Relaxed surfaces of Ba3PHN2O2 (Pnma)

Miller indices refer to the conventional cell with roughly a = 10.4 Å, b = 8.1 Å, c = 7.2 Å. A slab's termination, or an adsorbate's site, needn't be the most stable one. Unless it was free, the lattice is the bulk crystal's, which may come from another functional.

A (011) slab (24 Ba, 8 H, 16 N, 16 O and 8 P atoms), relaxed in r2SCAN:
72
Lattice="10.6593 0 0 0 10.8453 0 0 0 25.599" pbc="T T F"
H 2.077 1.06 7.843
H 3.253 6.482 7.843
Ba 3.402 3.716 8.108
Ba 1.928 9.138 8.108
Ba 10.125 1.583 8.498
Ba 5.863 7.006 8.498
N 5.32 2.179 8.866
O 0.715 3.802 8.95
N 0.01 7.602 8.866
O 4.615 9.225 8.95
N 7.975 2.66 9.431
N 8.014 8.083 9.431
O 6.142 4.606 9.53
Ba 9.052 5.329 9.472
O 9.847 10.028 9.53
Ba 6.937 10.752 9.472
P 6.407 3.006 9.686
P 9.582 8.429 9.686
Ba 3.514 1.211 10.521
P 1.083 3.617 10.504
Ba 1.815 6.634 10.521
P 4.246 9.04 10.504
N 2.673 3.839 10.685
N 2.657 9.262 10.685
O 0.715 2.052 10.781
O 4.614 7.475 10.781
O 6.118 2.73 11.289
O 9.871 8.152 11.289
N 0.133 4.545 11.407
N 5.197 9.967 11.407
Ba 4.896 4.987 12.046
Ba 0.433 10.41 12.046
Ba 8.82 2.745 12.085
Ba 7.169 8.168 12.085
H 7.794 5.363 12.298
H 8.195 10.786 12.298
H 2.865 0.668 13.301
H 2.464 6.09 13.301
Ba 1.84 3.286 13.514
Ba 3.49 8.708 13.514
Ba 5.763 1.044 13.553
Ba 10.226 6.467 13.553
N 10.526 1.486 14.192
N 5.463 6.909 14.192
O 4.542 3.301 14.31
O 0.788 8.724 14.31
O 9.944 3.979 14.818
O 6.045 9.402 14.818
N 7.986 2.191 14.914
N 8.003 7.614 14.914
P 9.576 2.414 15.095
Ba 7.145 4.82 15.078
P 6.413 7.836 15.095
Ba 8.844 10.242 15.078
P 4.252 3.024 15.913
P 1.078 8.447 15.913
Ba 1.607 0.702 16.127
O 4.517 1.425 16.069
Ba 3.723 6.125 16.127
O 0.812 6.848 16.069
N 2.684 3.371 16.168
N 2.645 8.793 16.168
O 9.944 2.229 16.649
O 6.044 7.651 16.649
N 5.339 3.852 16.733
N 10.649 9.275 16.733
Ba 0.534 4.448 17.101
Ba 4.796 9.87 17.101
Ba 7.258 2.315 17.491
Ba 8.731 7.738 17.491
H 8.583 4.971 17.756
H 7.406 10.394 17.756

A (010) slab (24 Ba, 8 H, 16 N, 16 O and 8 P atoms), relaxed in r2SCAN:
72
Lattice="7.2259 0 0 0 10.6593 0 0 0 31.5041" pbc="T T F"
Ba 2.69 3.507 8.028
Ba 0.923 8.836 8.028
O 2.255 0.654 8.44
O 1.357 5.984 8.44
N 7.217 0.027 9.649
P 1.248 1.038 9.637
N 3.622 5.357 9.649
P 2.365 6.367 9.637
N 0.957 2.637 9.663
N 2.656 7.966 9.663
H 4.641 2.474 9.766
Ba 6.452 4.897 9.756
H 6.198 7.804 9.766
Ba 4.387 10.227 9.756
O 2.139 0.709 10.99
O 1.474 6.039 10.99
Ba 2.837 3.525 11.532
Ba 0.776 8.855 11.532
Ba 6.487 1.778 11.911
Ba 4.351 7.108 11.911
O 5.835 4.606 12.445
O 5.004 9.935 12.445
Ba 2.855 0.468 13.729
N 4.556 2.672 13.725
P 4.9 4.251 13.732
N 3.611 5.217 13.733
Ba 0.758 5.797 13.729
N 6.283 8.002 13.725
P 5.939 9.581 13.732
N 0.002 10.546 13.733
H 1.147 2.888 13.75
H 2.465 8.217 13.75
O 5.835 4.601 15.012
O 5.004 9.93 15.012
Ba 6.471 1.789 15.512
Ba 4.368 7.118 15.512
Ba 2.858 3.541 15.992
Ba 0.755 8.871 15.992
O 2.222 0.729 16.492
O 1.391 6.058 16.492
N 7.224 0.113 17.771
P 1.287 1.079 17.772
H 4.76 2.442 17.754
N 0.943 2.658 17.779
Ba 6.468 4.862 17.775
N 3.615 5.443 17.771
P 2.326 6.408 17.772
H 6.078 7.772 17.754
N 2.67 7.987 17.779
Ba 4.371 10.192 17.775
O 2.222 0.724 19.059
O 1.391 6.054 19.059
Ba 2.874 3.552 19.593
Ba 0.739 8.881 19.593
Ba 6.45 1.805 19.973
Ba 4.389 7.134 19.973
O 5.751 4.62 20.514
O 5.087 9.95 20.514
Ba 2.839 0.433 21.748
H 1.028 2.855 21.738
Ba 0.774 5.762 21.748
H 2.585 8.185 21.738
N 4.57 2.693 21.841
N 6.269 8.022 21.841
P 4.861 4.292 21.867
N 3.604 5.303 21.855
P 5.978 9.622 21.867
N 0.009 10.632 21.855
O 5.868 4.675 23.064
O 4.97 10.005 23.064
Ba 6.303 1.823 23.476
Ba 4.536 7.152 23.476

A (021) slab (36 Ba, 12 H, 24 N, 24 O and 12 P atoms), relaxed in r2SCAN with the first 52 atoms held:
108
Lattice="10.6593 0 0 0 16.5608 0 0 0 28.7612" pbc="T T F"
Ba 7.117 12.859 12.039
H 2.892 16.544 12.054
Ba 5.793 0.332 12.25
O 4.596 2.847 12.187
N 2.66 8.469 12.169
Ba 7.117 4.349 12.45
N 10.544 0.968 12.605
O 9.926 3.534 12.571
N 0.115 9.287 12.627
O 0.734 6.721 12.661
Ba 3.542 5.906 12.782
O 6.063 7.409 13.046
Ba 4.867 9.923 12.983
N 7.999 1.786 13.063
P 9.578 2.092 13.234
H 7.767 10.272 13.178
Ba 3.542 13.957 13.193
P 4.248 3.035 13.762
Ba 8.872 7.731 13.804
H 2.437 11.416 13.819
N 2.669 3.342 13.934
Ba 10.196 11.765 14.014
O 0.734 14.28 13.951
Ba 8.872 15.782 14.214
O 6.063 14.967 14.336
O 4.596 1.594 14.425
N 5.215 4.16 14.392
N 5.444 12.401 14.37
Ba 1.787 0.779 14.547
Ba 0.463 4.795 14.747
O 9.926 2.281 14.81
N 7.99 13.219 14.827
H 8.222 5.144 14.943
Ba 1.787 8.829 14.957
P 6.411 13.525 14.999
P 1.082 14.469 15.527
Ba 7.117 2.604 15.568
H 2.892 6.289 15.583
O 4.596 9.152 15.715
N 2.66 14.775 15.698
Ba 5.793 6.638 15.778
Ba 7.117 10.654 15.979
N 10.544 7.273 16.134
O 9.926 9.839 16.1
O 0.734 13.027 16.19
N 0.115 15.593 16.156
Ba 3.542 12.212 16.311
Ba 4.867 16.229 16.512
N 7.999 8.091 16.592
O 6.063 13.714 16.574
H 7.767 0.017 16.707
Ba 3.542 3.702 16.722
Ba 1.688 12.913 8.07
H 3.254 9.996 8.596
O 4.651 13.091 8.651
Ba 5.785 10.772 9.004
Ba 7.154 14.51 8.96
O 9.912 13.924 9.148
N 0.007 11.402 9.186
N 8.014 12.104 9.537
Ba 3.399 7.465 9.683
P 9.6 12.454 9.733
H 2.038 4.925 10.183
P 4.248 13.423 10.177
N 2.652 13.609 10.334
O 0.721 7.909 10.461
Ba 9.023 9.46 10.55
Ba 10.123 5.609 10.71
N 5.322 6.274 10.836
O 6.156 8.788 10.829
N 5.274 14.497 10.786
O 4.605 11.969 10.936
Ba 1.853 11.029 11.03
N 7.984 6.902 11.308
O 9.856 12.61 11.349
Ba 0.403 15.094 11.328
P 6.399 7.281 11.425
H 8.114 15.297 11.38
Ba 1.915 2.484 11.524
P 1.084 8.169 12.004
P 9.576 8.391 16.757
Ba 8.744 14.076 17.237
P 4.26 9.279 17.336
H 2.545 1.263 17.381
Ba 10.256 1.466 17.433
O 0.804 3.951 17.412
N 2.676 9.659 17.454
Ba 8.807 5.532 17.731
O 6.054 4.592 17.826
O 4.504 7.773 17.932
N 5.337 10.287 17.925
N 5.385 2.064 17.975
Ba 0.536 10.952 18.051
Ba 1.637 7.101 18.211
O 9.938 8.652 18.3
N 8.007 2.952 18.427
P 6.411 3.137 18.584
H 8.621 11.636 18.579
P 1.059 4.107 19.028
Ba 7.26 9.096 19.078
N 2.645 4.457 19.224
O 0.747 2.637 19.613
N 10.652 5.158 19.575
Ba 3.506 2.051 19.802
Ba 4.874 5.789 19.757
O 6.008 3.47 20.11
H 7.405 6.565 20.166
Ba 8.971 3.648 20.692

A (210) slab (36 Ba, 12 H, 24 N, 24 O and 12 P atoms), relaxed in r2SCAN:
108
Lattice="7.2259 0 0 0 19.3712 0 0 0 27.944" pbc="T T F"
Ba 4.164 7.295 8.027
Ba 6.675 16.98 8.027
O 5.801 3.348 8.317
O 5.038 13.034 8.317
Ba 0.728 4.934 8.364
N 2.385 9.315 8.418
Ba 2.885 14.619 8.364
N 1.228 19 8.418
Ba 3.069 1.469 8.535
N 3.404 4.604 8.482
Ba 0.544 11.155 8.535
N 0.209 14.29 8.482
H 5.944 9.264 8.7
H 4.895 18.95 8.7
P 4.746 4.092 9.245
P 6.093 13.777 9.245
O 1.259 7.189 9.574
O 2.354 16.875 9.574
O 5.586 5.423 9.742
O 5.253 15.109 9.742
P 2.132 8.54 9.788
P 1.481 18.225 9.788
Ba 6.56 1.211 10.189
Ba 4.279 10.897 10.189
H 1.124 3.333 10.381
H 2.489 13.019 10.381
N 4.446 3.151 10.547
N 3.504 8.086 10.536
N 6.393 12.837 10.547
N 0.108 17.772 10.536
O 1.233 9.458 10.783
O 2.38 19.143 10.783
Ba 6.336 7.748 11.106
Ba 4.503 17.433 11.106
Ba 2.839 5.518 11.258
Ba 0.774 15.204 11.258
Ba 2.91 1.934 12.422
Ba 6.411 4.146 12.357
Ba 0.703 11.619 12.422
Ba 4.428 13.831 12.357
O 5.083 0.211 12.721
O 5.756 9.896 12.721
N 0.064 1.649 12.868
N 0.842 6.498 12.926
N 3.548 11.335 12.868
N 2.771 16.183 12.926
H 4.697 6.418 13.09
Ba 2.764 8.535 13.111
H 6.142 16.103 13.09
Ba 0.849 18.221 13.111
P 6.017 1.105 13.693
P 4.822 10.791 13.693
O 2.162 4.391 13.836
O 1.45 14.077 13.836
O 5.063 2.362 14.108
O 5.775 12.048 14.108
P 1.209 5.648 14.251
P 2.404 15.334 14.251
Ba 6.377 7.903 14.833
Ba 4.461 17.589 14.833
H 2.529 0.335 14.854
H 1.084 10.021 14.854
N 6.384 0.255 15.018
N 4.455 9.941 15.018
N 7.161 5.104 15.076
N 3.677 14.79 15.076
O 2.143 6.542 15.223
O 1.47 16.228 15.223
Ba 4.316 4.819 15.522
Ba 6.523 14.505 15.522
Ba 0.815 2.607 15.587
Ba 2.798 12.293 15.587
Ba 4.387 1.235 16.686
Ba 6.452 10.921 16.686
Ba 2.723 8.691 16.838
Ba 0.89 18.376 16.838
O 4.846 6.981 17.161
O 5.992 16.666 17.161
N 2.78 3.602 17.397
N 7.117 8.352 17.408
N 0.833 13.288 17.397
N 3.721 18.038 17.408
H 6.102 3.42 17.563
H 4.737 13.105 17.563
Ba 0.666 5.542 17.755
Ba 2.947 15.227 17.755
O 1.64 1.33 18.202
P 5.745 7.899 18.156
O 1.973 11.015 18.202
P 5.094 17.584 18.156
O 4.872 9.25 18.37
O 5.967 18.935 18.37
P 2.48 2.661 18.699
P 1.133 12.347 18.699
H 2.331 7.174 19.244
H 1.282 16.86 19.244
Ba 4.157 5.284 19.409
Ba 6.682 14.969 19.409
N 3.822 2.149 19.462
N 5.998 7.124 19.526
N 7.017 11.834 19.462
N 4.841 16.81 19.526
Ba 6.498 1.819 19.58
O 1.425 3.405 19.627
Ba 4.341 11.505 19.58
O 2.188 13.09 19.627
Ba 0.551 9.144 19.917
Ba 3.062 18.83 19.917

A (100) slab (12 Ba, 4 H, 8 N, 8 O and 4 P atoms), relaxed in r2SCAN:
36
Lattice="7.2259 0 0 0 8.0874 0 0 0 26.9144" pbc="T T F"
H 2.43 2.022 8.023
N 2.674 6.066 8.404
Ba 4.035 0.112 8.833
Ba 4.035 3.932 8.833
P 2.317 6.066 9.946
Ba 0.91 2.022 10.325
O 1.44 4.788 10.404
O 1.44 7.344 10.404
N 3.578 2.022 10.768
N 3.714 6.066 10.818
O 5.833 0.746 11.282
O 5.833 3.298 11.282
Ba 6.499 6.066 11.368
P 4.918 2.022 11.679
Ba 2.952 4.287 12.656
Ba 2.952 7.844 12.656
H 1.238 2.022 13.125
N 4.631 2.022 13.274
N 1.018 6.066 13.64
H 4.851 6.066 13.79
Ba 6.565 0.244 14.259
Ba 6.565 3.8 14.259
P 1.305 6.066 15.235
Ba 2.886 2.022 15.546
O 2.22 4.789 15.633
O 2.22 7.342 15.633
N 0.101 2.022 16.096
N 7.191 6.066 16.146
O 5.053 0.744 16.51
O 5.053 3.3 16.51
Ba 4.523 6.066 16.59
P 5.93 2.022 16.968
Ba 0.423 4.156 18.081
Ba 0.423 7.975 18.081
N 6.286 2.022 18.511
H 6.043 6.066 18.891

A (011) slab (36 Ba, 12 H, 24 N, 24 O and 12 P atoms), relaxed in r2SCAN with the first 48 atoms held:
108
Lattice="10.6593 0 0 0 10.8453 0 0 0 30.9874" pbc="T T F"
Ba 4.867 5.023 12.012
Ba 0.463 10.446 12.012
Ba 8.872 2.684 12.075
Ba 7.117 8.107 12.075
H 7.767 5.29 12.311
H 8.222 10.713 12.311
H 2.892 0.741 13.288
H 2.437 6.164 13.288
Ba 1.787 3.347 13.524
Ba 3.542 8.769 13.524
Ba 5.793 1.007 13.587
Ba 10.196 6.43 13.587
N 10.544 1.493 14.13
N 5.444 6.915 14.13
O 4.596 3.405 14.345
O 0.734 8.828 14.345
N 7.999 2.117 14.829
N 7.99 7.54 14.829
O 9.926 3.93 14.933
O 6.063 9.353 14.933
P 9.578 2.351 15.091
Ba 7.117 4.74 15.083
P 6.411 7.774 15.091
Ba 8.872 10.163 15.083
Ba 1.787 0.682 15.904
P 4.248 3.071 15.897
Ba 3.542 6.105 15.904
P 1.082 8.494 15.897
O 4.596 1.492 16.055
O 0.734 6.915 16.055
N 2.669 3.305 16.159
N 2.66 8.728 16.159
O 9.926 2.017 16.642
O 6.063 7.44 16.642
N 5.215 3.93 16.858
N 0.115 9.353 16.858
Ba 0.463 4.415 17.401
Ba 4.867 9.838 17.401
Ba 7.117 2.076 17.464
Ba 8.872 7.498 17.464
H 8.222 4.682 17.699
H 7.767 10.104 17.699
H 2.437 0.133 18.677
H 2.892 5.555 18.677
Ba 3.542 2.739 18.912
Ba 1.787 8.161 18.912
Ba 10.196 0.399 18.975
Ba 5.793 5.822 18.975
H 2.073 1.084 7.815
H 3.257 6.507 7.815
Ba 3.402 3.736 8.094
Ba 1.928 9.158 8.094
Ba 10.125 1.607 8.477
Ba 5.864 7.03 8.477
N 5.321 2.209 8.848
N 0.009 7.631 8.848
O 0.709 3.832 8.955
O 4.621 9.255 8.955
N 7.977 2.668 9.421
N 8.012 8.091 9.421
O 6.154 4.624 9.535
Ba 9.037 5.335 9.505
O 9.835 10.047 9.535
Ba 6.952 10.758 9.505
P 6.411 3.02 9.683
P 9.578 8.443 9.683
Ba 3.543 1.243 10.516
P 1.09 3.633 10.503
Ba 1.787 6.666 10.516
P 4.24 9.056 10.503
N 2.676 3.862 10.685
N 2.654 9.285 10.685
O 0.733 2.062 10.763
O 4.596 7.485 10.763
O 6.114 2.726 11.278
O 9.875 8.149 11.278
N 0.14 4.544 11.427
N 5.19 9.966 11.427
N 5.47 0.879 19.561
N 10.519 6.302 19.561
O 0.785 2.697 19.709
O 4.545 8.119 19.709
O 6.063 3.36 20.225
O 9.926 8.783 20.225
N 8.006 1.56 20.302
N 7.983 6.983 20.302
P 6.419 1.79 20.485
Ba 8.873 4.18 20.471
P 9.57 7.212 20.485
Ba 7.116 9.602 20.471
P 1.081 2.402 21.305
P 4.249 7.825 21.305
Ba 3.707 0.088 21.483
O 0.824 0.798 21.453
Ba 1.623 5.51 21.483
O 4.506 6.221 21.453
N 2.647 2.755 21.567
N 2.682 8.177 21.567
O 6.039 1.591 22.032
O 9.95 7.013 22.032
N 10.65 3.214 22.139
N 5.339 8.636 22.139
Ba 4.795 3.816 22.51
Ba 0.534 9.238 22.51
Ba 8.731 1.687 22.894
Ba 7.258 7.11 22.894
H 7.403 4.338 23.172
H 8.586 9.761 23.172
